Relaxed point defects in Th4N3 (I4/mmm)

Each is one defect in a periodic cell, named by the atoms that it adds and removes. Nearby atoms may have rearranged, and its site needn't be the most stable one. Unless it was free, the lattice is the bulk crystal's, which may come from another functional.

One N vacancy (N23Th32), relaxed in r2SCAN:
55
Lattice="-10.3126 0 0 5.1563 5.1563 10.2461 0 20.6252 20.4922" pbc="T T T"
Th -7.647 0 0
N -5.156 0 0
Th -2.665 0 0
Th -7.735 2.578 2.583
N -5.156 2.582 2.579
Th -2.578 2.578 2.583
Th -5.156 2.594 5.138
N -2.578 2.578 5.123
N 2.578 2.578 5.123
Th -7.718 5.156 5.138
Th -2.594 5.156 5.138
Th -5.156 5.156 7.74
N -2.566 5.156 7.694
Th 0 5.156 7.698
N 2.566 5.156 7.694
Th 0 7.737 10.246
Th -5.156 7.821 10.246
Th -7.737 10.313 10.246
N -5.156 10.313 10.246
Th -2.575 10.313 10.246
N 0 10.313 10.246
N -5.156 7.746 12.799
Th -5.156 10.313 12.794
N -2.574 10.313 12.825
Th 0 10.313 12.765
N 2.574 10.313 12.825
Th -7.734 12.891 12.829
N -5.156 12.879 12.799
Th -2.579 12.891 12.829
N 0 12.886 12.825
Th -5.156 12.907 15.355
N -2.578 12.891 15.369
Th 0 12.875 15.384
N 2.578 12.891 15.369
N -5.156 12.895 17.914
Th -2.578 12.89 17.909
N 0 12.902 17.94
Th 2.578 12.89 17.909
N -7.73 15.469 17.914
N -2.582 15.469 17.914
Th 0 15.469 17.944
N 0 18.035 17.94
Th -5.156 15.469 17.973
Th -5.156 18.044 20.492
Th 0 17.96 20.492
N -7.723 20.625 23.045
Th -5.156 20.625 23.04
N -2.59 20.625 23.045
Th 0 20.625 22.998
Th -2.562 20.625 25.601
Th 2.562 20.625 25.601
Th 0 23.187 25.601
Th -2.579 23.204 28.155
N 0 23.199 28.16
Th 2.579 23.204 28.155
